Relaxed crystal structures

Sc3MgRh4 (R-3m), relaxed in r2SCAN:
{"group": "R-3m", "cell": {"a": 4.5, "c": 21.981}, "sites": [["Sc", "3a", 0, 0, 0], ["Sc", "6c", 0, 0, 0.2464], ["Mg", "3b", 0, 0, 0.5], ["Rh", "6c", 0, 0, 0.1237], ["Rh", "6c", 0, 0, 0.3744]]}

Sc3MgRh4 (Im-3m), relaxed in r2SCAN:
{"group": "Im-3m", "cell": {"a": 6.353}, "sites": [["Mg", "2a", 0, 0, 0], ["Sc", "6b", 0, 0.5, 0.5], ["Rh", "8c", 0.25, 0.25, 0.25]]}

ScNi2Al (Fm-3m), relaxed in r2SCAN:
{"group": "Fm-3m", "cell": {"a": 6.007}, "sites": [["Sc", "4a", 0, 0, 0], ["Ni", "8c", 0.25, 0.25, 0.25], ["Al", "4b", 0.5, 0.5, 0.5]]}

ScNi2Al (Fm-3m), relaxed in revTPSS:
{"group": "Fm-3m", "cell": {"a": 5.986}, "sites": [["Sc", "4a", 0, 0, 0], ["Ni", "8c", 0.25, 0.25, 0.25], ["Al", "4b", 0.5, 0.5, 0.5]]}

Sc3Mg2Pd3 (P63/mcm), relaxed in r2SCAN:
{"group": "P6_3/mcm", "cell": {"a": 7.931, "c": 5.509}, "sites": [["Sc", "6g", 0.2508, 0, 0.25], ["Mg", "4d", "1/3", "2/3", 0], ["Pd", "6g", 0.6026, 0, 0.25]]}

Sc3Mg2Pd3 (P4/mmm), relaxed in r2SCAN:
{"group": "P4/mmm", "cell": {"a": 3.327, "c": 13.524}, "sites": [["Sc", "1a", 0, 0, 0], ["Pd", "2h", 0.5, 0.5, 0.116], ["Mg", "2g", 0, 0, 0.2248], ["Sc", "2h", 0.5, 0.5, 0.3836], ["Pd", "1b", 0, 0, 0.5]]}

Sc5OsZn4 (P4/mmm), relaxed in r2SCAN:
{"group": "P4/mmm", "cell": {"a": 3.299, "c": 16.608}, "sites": [["Sc", "1a", 0, 0, 0], ["Sc", "2g", 0, 0, 0.2029], ["Sc", "2g", 0, 0, 0.4093], ["Os", "1d", 0.5, 0.5, 0.5], ["Zn", "2h", 0.5, 0.5, 0.1005], ["Zn", "2h", 0.5, 0.5, 0.3047]]}

Sc5OsZn4 (R-3m), relaxed in r2SCAN:
{"group": "R-3m", "cell": {"a": 4.663, "c": 28.623}, "sites": [["Os", "3a", 0, 0, 0], ["Sc", "6c", 0, 0, 0.0961], ["Zn", "6c", 0, 0, 0.1987], ["Sc", "6c", 0, 0, 0.3022], ["Zn", "6c", 0, 0, 0.399], ["Sc", "3b", 0, 0, 0.5]]}

Sc3Rh4Zn (R-3m), relaxed in r2SCAN:
{"group": "R-3m", "cell": {"a": 4.459, "c": 21.781}, "sites": [["Sc", "3a", 0, 0, 0], ["Sc", "6c", 0, 0, 0.2443], ["Rh", "6c", 0, 0, 0.1241], ["Rh", "6c", 0, 0, 0.3758], ["Zn", "3b", 0, 0, 0.5]]}

Sc3MgRu4 (Im-3m), relaxed in r2SCAN:
{"group": "Im-3m", "cell": {"a": 6.344}, "sites": [["Mg", "2a", 0, 0, 0], ["Sc", "6b", 0, 0.5, 0.5], ["Ru", "8c", 0.25, 0.25, 0.25]]}
